Relaxed structures from a DFT study of H at the coincidence interface of Rh(111) with N-terminated WC-type TaN(0001)

They can include metastable forms and reference structures, such as a clean host or a free molecule. Learned potentials proposed many of the starting structures, and made any amorphous part.

A periodic cell (HN52Rh96Ta39), relaxed in r2SCAN with the first 42 atoms held:
188
Lattice="10.7495 0 0 -5.3747 9.3093 0 -5.3747 3.1031 22.7178" pbc="T T T"
Ta 5.364 3.093 19.242
Ta -2.479 3.802 19.221
Ta 3.282 5.258 19.212
Ta -4.564 5.951 19.209
Ta -1.654 6.655 19.212
Ta 1.223 7.398 19.221
Ta -6.622 8.13 19.209
Ta -3.706 8.823 19.209
Ta -0.821 9.541 19.242
Ta -8.687 10.27 19.242
Ta -5.771 10.991 19.212
Ta -2.888 11.704 19.221
Ta 0.41 4.532 19.253
N -2.947 5.473 20.343
N 2.905 6.968 20.343
N -4.964 7.635 20.312
N -4.101 10.463 20.343
N -0.821 3.292 20.441
N 2.099 4.085 20.441
N -5.826 4.811 20.35
N -0.047 6.218 20.441
N -2.087 8.3 20.35
N 0.832 9.041 20.45
N -6.979 9.793 20.35
N -1.27 11.221 20.45
N -9.081 11.952 20.45
Rh 0.444 7.637 22.11
Rh -7.671 12.317 22.11
Rh -2.291 12.259 22.11
Rh 1.814 5.198 22.228
Rh -6.22 5.251 22.236
Rh -3.533 5.37 22.234
Rh -0.868 5.414 22.228
Rh -7.641 7.527 22.234
Rh -2.272 7.739 22.236
Rh -9.038 9.901 22.182
Rh -6.401 9.914 22.236
Rh -3.719 10.006 22.234
Rh -0.965 10.03 22.182
Rh -10.265 12.283 22.182
Rh -5.089 12.293 22.228
Rh -4.964 7.635 22.28
Rh 0.444 1.427 1.689
Rh 3.117 1.444 1.673
Rh 5.783 1.429 1.691
Rh 8.49 1.415 1.683
Rh -0.923 3.743 1.703
Rh 7.129 3.731 1.674
Rh 1.758 3.774 1.703
Rh 4.441 3.781 1.682
Rh -2.298 6.054 1.689
Rh 0.39 6.079 1.702
Rh 3.08 6.113 1.688
Rh 5.768 6.072 1.653
Rh -3.605 8.402 1.655
Rh -0.957 8.399 1.683
Rh 1.728 8.421 1.673
Rh 4.438 8.429 1.655
Rh -0.941 0.646 3.859
Rh 1.754 0.648 3.867
Rh 4.439 0.658 3.864
Rh 7.12 0.651 3.862
Rh -2.287 2.976 3.873
Rh 0.411 2.974 3.881
Rh 3.102 2.977 3.872
Rh 5.785 2.977 3.864
Rh -3.629 5.31 3.87
Rh -0.943 5.31 3.881
Rh 1.756 5.314 3.88
Rh 4.447 5.306 3.862
Rh -4.966 7.636 3.853
Rh -2.282 7.643 3.862
Rh 0.407 7.644 3.873
Rh 3.099 7.639 3.866
Rh -3.628 6.853 6.047
Rh 4.431 6.864 6.044
Rh -4.962 9.189 6.048
Rh -0.937 2.208 6.051
Rh 1.759 2.206 6.068
Rh 4.436 2.201 6.084
Rh 7.117 2.208 6.083
Rh -2.291 4.526 6.067
Rh 0.407 4.532 6.059
Rh 3.092 4.532 6.056
Rh 5.769 4.526 6.065
Rh -0.936 6.859 6.059
Rh 1.744 6.869 6.064
Rh -2.271 9.183 6.067
Rh 0.408 9.191 6.085
Rh 3.092 9.196 6.062
Rh 0.388 1.413 8.228
Rh 8.419 1.427 8.249
Rh 1.748 3.724 8.249
Rh -0.966 3.816 8.234
Rh -2.272 6.127 8.24
Rh 3.117 6.056 8.235
Rh 5.785 6.086 8.232
Rh -3.628 8.417 8.233
Rh 4.433 8.395 8.226
Rh 3.08 1.417 8.278
Rh 5.775 1.431 8.263
Rh 4.434 3.727 8.272
Rh 7.103 3.782 8.275
Rh 0.445 6.099 8.251
Rh -0.911 8.432 8.272
Rh 1.767 8.409 8.274
H -1.049 2.304 9.425
Rh 1.813 5.209 10.397
Rh 4.493 5.259 10.42
Rh -3.574 5.394 10.431
Rh -0.878 5.441 10.413
Rh 3.132 7.548 10.427
Rh -4.972 7.636 10.382
Rh -2.268 7.717 10.418
Rh -6.389 9.905 10.431
Rh -3.708 9.963 10.434
Rh 3.01 2.924 10.547
Rh 0.297 3.003 10.473
Rh 5.804 2.983 10.479
Rh 0.503 7.606 10.54
Rh 1.717 9.922 10.492
Rh -0.965 10.002 10.489
Rh -2.337 3.088 10.583
N 4.122 1.913 12.198
N 7.039 2.63 12.2
N -0.825 3.284 12.239
N 2.112 4.086 12.218
N -0.057 6.221 12.223
N 0.824 9.052 12.198
N 4.935 4.821 12.301
N -2.95 5.481 12.315
N 2.91 6.969 12.314
N -4.963 7.635 12.349
N -2.101 8.302 12.303
N -6.973 9.778 12.314
N -4.101 10.459 12.315
Ta 2.492 2.398 13.434
Ta 5.366 3.097 13.414
Ta -2.478 3.8 13.436
Ta 0.413 4.532 13.401
Ta 3.281 5.258 13.443
Ta -1.653 6.654 13.445
Ta 1.218 7.4 13.431
Ta -0.823 9.542 13.413
Ta 2.064 10.267 13.416
Ta -4.564 5.948 13.453
Ta -6.626 8.13 13.456
Ta -3.704 8.825 13.452
Ta -5.769 10.993 13.45
N -3.725 2.614 14.905
N -0.82 3.339 14.92
N 2.06 4.063 14.915
N 4.953 4.761 14.928
N -2.898 5.465 14.935
N -0.008 6.195 14.916
N 2.872 6.931 14.934
N -4.964 7.635 14.944
N -2.06 8.351 14.928
N 0.816 9.072 14.904
N -7.038 9.793 14.932
N -4.117 10.51 14.935
N -1.236 11.22 14.904
Ta 2.483 2.388 16.328
Ta 5.372 3.097 16.328
Ta -2.482 3.809 16.33
Ta 0.411 4.532 16.329
Ta 3.297 5.251 16.328
Ta -4.553 5.957 16.33
Ta -1.656 6.673 16.328
Ta 1.231 7.399 16.328
Ta -6.623 8.118 16.331
Ta -3.716 8.83 16.33
Ta -0.828 9.546 16.328
Ta 2.061 10.262 16.329
Ta -5.785 10.981 16.331
N -0.82 3.338 17.742
N 2.06 4.064 17.741
N 4.951 4.763 17.729
N -2.9 5.466 17.723
N -0.008 6.194 17.741
N 2.874 6.931 17.723
N -4.964 7.635 17.716
N -2.059 8.348 17.729
N -7.035 9.793 17.73
N -4.117 10.507 17.723
N -3.724 2.615 17.752
N 0.817 9.07 17.751
N -1.237 11.22 17.751

A periodic cell (HN52Rh96Ta39), relaxed in r2SCAN with the first 42 atoms held:
188
Lattice="10.7495 0 0 -5.3747 9.3093 0 -5.3747 3.1031 22.7178" pbc="T T T"
Ta 5.364 3.093 19.242
Ta -2.479 3.802 19.221
Ta 3.282 5.258 19.212
Ta -4.564 5.951 19.209
Ta -1.654 6.655 19.212
Ta 1.223 7.398 19.221
Ta -6.622 8.13 19.209
Ta -3.706 8.823 19.209
Ta -0.821 9.541 19.242
Ta -8.687 10.27 19.242
Ta -5.771 10.991 19.212
Ta -2.888 11.704 19.221
Ta 0.41 4.532 19.253
N -2.947 5.473 20.343
N 2.905 6.968 20.343
N -4.964 7.635 20.312
N -4.101 10.463 20.343
N -0.821 3.292 20.441
N 2.099 4.085 20.441
N -5.826 4.811 20.35
N -0.047 6.218 20.441
N -2.087 8.3 20.35
N 0.832 9.041 20.45
N -6.979 9.793 20.35
N -1.27 11.221 20.45
N -9.081 11.952 20.45
Rh 0.444 7.637 22.11
Rh -7.671 12.317 22.11
Rh -2.291 12.259 22.11
Rh 1.814 5.198 22.228
Rh -6.22 5.251 22.236
Rh -3.533 5.37 22.234
Rh -0.868 5.414 22.228
Rh -7.641 7.527 22.234
Rh -2.272 7.739 22.236
Rh -9.038 9.901 22.182
Rh -6.401 9.914 22.236
Rh -3.719 10.006 22.234
Rh -0.965 10.03 22.182
Rh -10.265 12.283 22.182
Rh -5.089 12.293 22.228
Rh -4.964 7.635 22.28
Rh 0.445 1.427 1.69
Rh 3.118 1.443 1.673
Rh 5.785 1.429 1.691
Rh 8.492 1.415 1.684
Rh -0.922 3.742 1.703
Rh 7.13 3.73 1.673
Rh 1.759 3.773 1.703
Rh 4.442 3.78 1.684
Rh -2.296 6.053 1.689
Rh 0.391 6.079 1.702
Rh 3.08 6.113 1.69
Rh 5.769 6.073 1.654
Rh -3.604 8.402 1.655
Rh -0.956 8.399 1.684
Rh 1.73 8.421 1.673
Rh 4.439 8.429 1.655
Rh -0.94 0.647 3.862
Rh 1.756 0.648 3.868
Rh 4.442 0.658 3.864
Rh 7.123 0.652 3.864
Rh -2.285 2.975 3.873
Rh 0.412 2.973 3.881
Rh 3.105 2.977 3.873
Rh 5.787 2.977 3.864
Rh -3.628 5.308 3.869
Rh -0.942 5.309 3.881
Rh 1.759 5.313 3.881
Rh 4.449 5.306 3.862
Rh -4.965 7.635 3.856
Rh -2.28 7.643 3.862
Rh 0.409 7.644 3.872
Rh 3.101 7.639 3.868
Rh -3.626 6.853 6.047
Rh 4.435 6.866 6.046
Rh -4.959 9.188 6.046
Rh -0.934 2.207 6.061
Rh 1.761 2.203 6.067
Rh 4.441 2.2 6.085
Rh 7.122 2.207 6.085
Rh -2.287 4.526 6.067
Rh 0.408 4.532 6.053
Rh 3.094 4.532 6.061
Rh 5.773 4.525 6.066
Rh -0.934 6.857 6.06
Rh 1.75 6.869 6.065
Rh -2.268 9.182 6.066
Rh 0.412 9.191 6.084
Rh 3.095 9.199 6.065
Rh 0.37 1.413 8.239
Rh 1.768 3.705 8.238
Rh -0.988 3.769 8.238
Rh -2.274 6.125 8.24
Rh 0.445 6.124 8.238
Rh 3.128 6.061 8.239
Rh 5.789 6.085 8.231
Rh -3.626 8.417 8.231
Rh 4.436 8.407 8.23
Rh 3.085 1.41 8.276
Rh 5.783 1.43 8.26
Rh 8.443 1.445 8.272
Rh 4.44 3.725 8.272
Rh 7.114 3.777 8.276
Rh -0.909 8.429 8.272
Rh 1.775 8.414 8.274
H 0.408 4.535 9.411
Rh 4.506 5.258 10.413
Rh -3.572 5.389 10.43
Rh -4.968 7.636 10.382
Rh 3.139 7.551 10.429
Rh -2.271 7.721 10.413
Rh -6.388 9.93 10.413
Rh -3.719 9.967 10.429
Rh 0.268 2.95 10.457
Rh 5.811 2.982 10.48
Rh 1.846 5.203 10.455
Rh -0.894 5.445 10.458
Rh 1.739 9.935 10.481
Rh -0.953 9.988 10.482
Rh 3.04 2.899 10.553
Rh -2.325 3.068 10.553
Rh 0.506 7.63 10.55
N 4.118 1.916 12.195
N 7.041 2.628 12.195
N -0.827 3.28 12.232
N 2.113 4.085 12.231
N -0.055 6.228 12.232
N 0.821 9.05 12.195
N 4.931 4.823 12.302
N -2.949 5.476 12.313
N 2.907 6.968 12.313
N -4.964 7.635 12.348
N -2.102 8.3 12.303
N -6.972 9.781 12.303
N -4.102 10.46 12.314
Ta 2.492 2.396 13.435
Ta 5.366 3.097 13.412
Ta -2.48 3.797 13.435
Ta 0.411 4.532 13.403
Ta 3.28 5.259 13.447
Ta -1.654 6.654 13.447
Ta 1.219 7.403 13.435
Ta -0.824 9.542 13.412
Ta 2.064 10.267 13.412
Ta -5.77 10.992 13.447
Ta -4.564 5.948 13.451
Ta -6.626 8.132 13.452
Ta -3.703 8.825 13.452
N -3.725 2.613 14.903
N -0.821 3.338 14.918
N 2.06 4.063 14.918
N 4.953 4.761 14.928
N -2.899 5.464 14.934
N -0.009 6.195 14.918
N 2.872 6.932 14.935
N -4.965 7.635 14.942
N -2.059 8.351 14.928
N 0.816 9.072 14.904
N -7.037 9.793 14.928
N -4.117 10.51 14.934
N -1.236 11.22 14.903
Ta 2.483 2.388 16.329
Ta 5.372 3.097 16.328
Ta -2.483 3.809 16.329
Ta 0.41 4.532 16.33
Ta 3.297 5.252 16.329
Ta -4.554 5.957 16.329
Ta -1.656 6.672 16.329
Ta 1.23 7.399 16.329
Ta -6.623 8.118 16.329
Ta -3.716 8.829 16.329
Ta -0.828 9.546 16.328
Ta 2.061 10.262 16.328
Ta -5.785 10.981 16.33
N -0.82 3.338 17.742
N 2.059 4.063 17.742
N 4.951 4.763 17.729
N -2.9 5.466 17.723
N -0.008 6.194 17.742
N 2.874 6.932 17.723
N -4.964 7.635 17.716
N -2.06 8.348 17.729
N -7.035 9.793 17.729
N -4.118 10.507 17.723
N -3.724 2.615 17.751
N 0.817 9.071 17.751
N -1.237 11.22 17.751

A periodic cell (HN52Rh95Ta39), relaxed in r2SCAN with the first 42 atoms held:
187
Lattice="10.7495 0 0 -5.3747 9.3093 0 -5.3747 3.1031 22.7178" pbc="T T T"
Ta 5.364 3.093 19.242
Ta -2.479 3.802 19.221
Ta 3.282 5.258 19.212
Ta -4.564 5.951 19.209
Ta -1.654 6.655 19.212
Ta 1.223 7.398 19.221
Ta -6.622 8.13 19.209
Ta -3.706 8.823 19.209
Ta -0.821 9.541 19.242
Ta -8.687 10.27 19.242
Ta -5.771 10.991 19.212
Ta -2.888 11.704 19.221
Ta 0.41 4.532 19.253
N -2.947 5.473 20.343
N 2.905 6.968 20.343
N -4.964 7.635 20.312
N -4.101 10.463 20.343
N -0.821 3.292 20.441
N 2.099 4.085 20.441
N -5.826 4.811 20.35
N -0.047 6.218 20.441
N -2.087 8.3 20.35
N 0.832 9.041 20.45
N -6.979 9.793 20.35
N -1.27 11.221 20.45
N -9.081 11.952 20.45
Rh 0.444 7.637 22.11
Rh -7.671 12.317 22.11
Rh -2.291 12.259 22.11
Rh 1.814 5.198 22.228
Rh -6.22 5.251 22.236
Rh -3.533 5.37 22.234
Rh -0.868 5.414 22.228
Rh -7.641 7.527 22.234
Rh -2.272 7.739 22.236
Rh -9.038 9.901 22.182
Rh -6.401 9.914 22.236
Rh -3.719 10.006 22.234
Rh -0.965 10.03 22.182
Rh -10.265 12.283 22.182
Rh -5.089 12.293 22.228
Rh -4.964 7.635 22.28
Rh 8.484 1.438 1.688
Rh 0.437 1.452 1.694
Rh 3.111 1.469 1.68
Rh 5.778 1.451 1.694
Rh -0.929 3.766 1.707
Rh 1.753 3.796 1.707
Rh 4.436 3.804 1.686
Rh 7.123 3.754 1.676
Rh -2.305 6.08 1.696
Rh 0.384 6.101 1.706
Rh 3.073 6.134 1.693
Rh 5.763 6.098 1.663
Rh -3.614 8.431 1.671
Rh -0.964 8.424 1.688
Rh 1.723 8.441 1.675
Rh 4.431 8.452 1.66
Rh -0.954 0.689 3.869
Rh 1.741 0.695 3.881
Rh 4.431 0.7 3.871
Rh 7.111 0.691 3.869
Rh -2.297 3.017 3.881
Rh 0.398 3.019 3.891
Rh 3.093 3.022 3.882
Rh 5.776 3.018 3.871
Rh -3.64 5.346 3.879
Rh -0.953 5.347 3.888
Rh 4.434 5.345 3.872
Rh 1.746 5.352 3.897
Rh -4.981 7.674 3.87
Rh -2.29 7.682 3.874
Rh 0.399 7.681 3.879
Rh 3.086 7.677 3.873
Rh -0.951 2.266 6.073
Rh 1.744 2.261 6.067
Rh 4.421 2.261 6.096
Rh 7.105 2.262 6.092
Rh -2.3 4.58 6.083
Rh 0.394 4.588 6.083
Rh 3.072 4.591 6.088
Rh 5.754 4.582 6.083
Rh -3.646 6.911 6.061
Rh -0.957 6.913 6.057
Rh 1.727 6.917 6.083
Rh 4.419 6.923 6.051
Rh -2.286 9.24 6.073
Rh 0.393 9.245 6.09
Rh 3.075 9.25 6.076
Rh -4.977 9.252 6.06
Rh 5.761 6.146 8.249
Rh -3.646 8.494 8.236
Rh 4.42 8.473 8.241
Rh 0.352 1.516 8.255
Rh 3.054 1.509 8.286
Rh 5.758 1.499 8.272
Rh 8.431 1.514 8.277
Rh 1.713 3.805 8.331
Rh 4.406 3.797 8.303
Rh 7.093 3.84 8.284
Rh -0.99 3.862 8.285
Rh 3.107 6.139 8.295
Rh -2.288 6.192 8.251
Rh 0.39 6.184 8.291
Rh -0.931 8.507 8.276
Rh 1.758 8.483 8.282
H 1.726 5.381 9.2
Rh -3.592 5.457 10.444
Rh -0.911 5.525 10.446
Rh 3.119 7.647 10.435
Rh -4.98 7.709 10.379
Rh -2.289 7.805 10.4
Rh -6.383 10.018 10.434
Rh -3.731 10.066 10.409
Rh -2.334 3.131 10.543
Rh 0.259 3.1 10.47
Rh 5.786 3.051 10.489
Rh 4.479 5.327 10.456
Rh 0.476 7.736 10.52
Rh 1.723 10.018 10.48
Rh -1.007 10.113 10.509
Rh 2.916 3.087 10.573
N 4.148 1.871 12.231
N 7.049 2.599 12.19
N -0.818 3.252 12.226
N 2.118 3.979 12.227
N -0.023 6.165 12.196
N 0.831 9.021 12.194
N 4.962 4.78 12.292
N -2.931 5.454 12.31
N 2.915 6.905 12.263
N -4.952 7.615 12.343
N -2.099 8.277 12.311
N -6.981 9.754 12.3
N -4.093 10.417 12.326
Ta 2.505 2.355 13.436
Ta 5.388 3.067 13.424
Ta -2.471 3.77 13.432
Ta 0.431 4.492 13.371
Ta 3.292 5.212 13.403
Ta -1.632 6.619 13.428
Ta 1.235 7.36 13.4
Ta -6.627 8.09 13.435
Ta -0.81 9.505 13.416
Ta 2.07 10.236 13.415
Ta -5.765 10.955 13.444
Ta -4.553 5.922 13.452
Ta -3.7 8.789 13.464
N -3.716 2.593 14.904
N -0.814 3.312 14.91
N 2.071 4.036 14.909
N 4.964 4.74 14.922
N -2.887 5.444 14.929
N 0.004 6.169 14.901
N 2.88 6.901 14.913
N -4.962 7.611 14.938
N -2.051 8.324 14.928
N 0.825 9.045 14.9
N -7.034 9.768 14.924
N -4.116 10.483 14.938
N -1.222 11.196 14.914
Ta 2.489 2.371 16.329
Ta 5.378 3.08 16.33
Ta -2.475 3.792 16.327
Ta 0.417 4.513 16.32
Ta 3.304 5.233 16.317
Ta -4.548 5.94 16.328
Ta -1.648 6.654 16.323
Ta 1.237 7.379 16.316
Ta -6.62 8.098 16.323
Ta -3.712 8.811 16.33
Ta -0.821 9.527 16.328
Ta 2.067 10.243 16.327
Ta -5.781 10.963 16.328
N -0.815 3.328 17.739
N 2.063 4.055 17.738
N 4.953 4.753 17.727
N -2.895 5.456 17.721
N -0.003 6.183 17.737
N 2.877 6.918 17.717
N -4.963 7.623 17.715
N -2.056 8.336 17.728
N 0.821 9.058 17.749
N -7.031 9.781 17.727
N -4.115 10.496 17.723
N -3.719 2.604 17.751
N -1.233 11.209 17.752

A periodic cell (HN52Rh95Ta39), relaxed in r2SCAN with the first 42 atoms held:
187
Lattice="10.7495 0 0 -5.3747 9.3093 0 -5.3747 3.1031 22.7178" pbc="T T T"
Ta 5.364 3.093 19.242
Ta -2.479 3.802 19.221
Ta 3.282 5.258 19.212
Ta -4.564 5.951 19.209
Ta -1.654 6.655 19.212
Ta 1.223 7.398 19.221
Ta -6.622 8.13 19.209
Ta -3.706 8.823 19.209
Ta -0.821 9.541 19.242
Ta -8.687 10.27 19.242
Ta -5.771 10.991 19.212
Ta -2.888 11.704 19.221
Ta 0.41 4.532 19.253
N -2.947 5.473 20.343
N 2.905 6.968 20.343
N -4.964 7.635 20.312
N -4.101 10.463 20.343
N -0.821 3.292 20.441
N 2.099 4.085 20.441
N -5.826 4.811 20.35
N -0.047 6.218 20.441
N -2.087 8.3 20.35
N 0.832 9.041 20.45
N -6.979 9.793 20.35
N -1.27 11.221 20.45
N -9.081 11.952 20.45
Rh 0.444 7.637 22.11
Rh -7.671 12.317 22.11
Rh -2.291 12.259 22.11
Rh 1.814 5.198 22.228
Rh -6.22 5.251 22.236
Rh -3.533 5.37 22.234
Rh -0.868 5.414 22.228
Rh -7.641 7.527 22.234
Rh -2.272 7.739 22.236
Rh -9.038 9.901 22.182
Rh -6.401 9.914 22.236
Rh -3.719 10.006 22.234
Rh -0.965 10.03 22.182
Rh -10.265 12.283 22.182
Rh -5.089 12.293 22.228
Rh -4.964 7.635 22.28
Rh 5.776 1.45 1.694
Rh 8.482 1.437 1.688
Rh 0.436 1.45 1.695
Rh 3.109 1.466 1.678
Rh -0.931 3.764 1.706
Rh 1.751 3.795 1.706
Rh 4.435 3.802 1.685
Rh 7.121 3.753 1.677
Rh -2.306 6.08 1.697
Rh 0.382 6.099 1.705
Rh 3.071 6.133 1.691
Rh 5.761 6.097 1.662
Rh -3.616 8.428 1.669
Rh -0.968 8.423 1.686
Rh 1.72 8.44 1.675
Rh 4.43 8.452 1.659
Rh -0.956 0.687 3.869
Rh 1.738 0.696 3.886
Rh 4.426 0.698 3.871
Rh 7.107 0.689 3.869
Rh -2.301 3.015 3.881
Rh 0.394 3.016 3.889
Rh 3.09 3.017 3.878
Rh 5.773 3.015 3.871
Rh -3.643 5.345 3.88
Rh -0.957 5.345 3.885
Rh 1.742 5.349 3.892
Rh 4.433 5.343 3.868
Rh -4.981 7.674 3.866
Rh -2.292 7.679 3.881
Rh 0.394 7.679 3.875
Rh 3.083 7.677 3.868
Rh 4.418 6.921 6.044
Rh -0.957 2.262 6.072
Rh 1.737 2.261 6.074
Rh 4.415 2.254 6.095
Rh 7.1 2.259 6.095
Rh -2.307 4.577 6.082
Rh 0.39 4.587 6.078
Rh 3.069 4.582 6.073
Rh 5.748 4.579 6.084
Rh -3.655 6.905 6.064
Rh -0.96 6.908 6.064
Rh 1.723 6.916 6.072
Rh -4.985 9.248 6.064
Rh -2.295 9.235 6.074
Rh 0.385 9.243 6.088
Rh 3.069 9.247 6.076
Rh 3.056 6.105 8.235
Rh -3.657 8.487 8.24
Rh 4.408 8.466 8.242
Rh 0.344 1.513 8.258
Rh 3.043 1.5 8.289
Rh 5.749 1.494 8.274
Rh 8.423 1.508 8.279
Rh 1.7 3.821 8.313
Rh 4.391 3.783 8.296
Rh 7.087 3.836 8.287
Rh -0.99 3.863 8.28
Rh 5.749 6.14 8.254
Rh -2.297 6.187 8.253
Rh 0.397 6.164 8.27
Rh -0.943 8.502 8.276
Rh 1.74 8.473 8.274
H 2.777 5.901 9.929
Rh -3.593 5.451 10.444
Rh -0.889 5.52 10.425
Rh 3.085 7.64 10.431
Rh -4.995 7.704 10.384
Rh -2.297 7.796 10.406
Rh -6.392 10.016 10.433
Rh -3.74 10.061 10.413
Rh 5.785 3.048 10.486
Rh -2.331 3.126 10.543
Rh 0.264 3.114 10.455
Rh 4.444 5.301 10.476
Rh 0.454 7.73 10.505
Rh 1.715 10.005 10.483
Rh -1.016 10.114 10.512
Rh 2.892 3.092 10.556
N 4.153 1.869 12.234
N 7.052 2.602 12.191
N -0.814 3.255 12.22
N 2.121 3.98 12.228
N -0.023 6.168 12.194
N 0.835 9.024 12.194
N 4.974 4.775 12.295
N -2.929 5.457 12.309
N 2.915 6.934 12.289
N -4.952 7.618 12.347
N -2.095 8.281 12.311
N -6.976 9.761 12.304
N -4.094 10.423 12.326
Ta 2.51 2.357 13.434
Ta 5.392 3.066 13.427
Ta -2.467 3.773 13.43
Ta 0.435 4.496 13.369
Ta 3.298 5.216 13.401
Ta -1.632 6.621 13.427
Ta 1.233 7.362 13.404
Ta -6.62 8.094 13.443
Ta -0.806 9.507 13.417
Ta 2.073 10.239 13.415
Ta -5.761 10.96 13.445
Ta -4.548 5.925 13.457
Ta -3.696 8.79 13.463
N -3.713 2.594 14.905
N -0.811 3.316 14.909
N 2.075 4.039 14.907
N 4.966 4.741 14.923
N -2.884 5.445 14.929
N 0.006 6.171 14.901
N 2.884 6.902 14.918
N -4.958 7.612 14.941
N -2.05 8.326 14.929
N 0.827 9.047 14.901
N -7.032 9.771 14.927
N -4.114 10.485 14.938
N -1.22 11.197 14.915
Ta 2.491 2.372 16.329
Ta 5.38 3.082 16.331
Ta -2.473 3.794 16.327
Ta 0.419 4.515 16.319
Ta 3.306 5.234 16.318
Ta -4.546 5.941 16.329
Ta -1.646 6.655 16.323
Ta 1.239 7.38 16.318
Ta -6.618 8.1 16.325
Ta -3.71 8.812 16.331
Ta -0.819 9.529 16.329
Ta 2.069 10.245 16.327
Ta -5.779 10.965 16.328
N -0.814 3.329 17.739
N 2.064 4.056 17.738
N 4.954 4.754 17.728
N -2.894 5.456 17.722
N -0.002 6.183 17.737
N 2.878 6.919 17.718
N -4.961 7.624 17.716
N -2.054 8.336 17.729
N 0.822 9.059 17.749
N -7.03 9.782 17.728
N -4.114 10.497 17.723
N -3.718 2.605 17.751
N -1.232 11.209 17.752
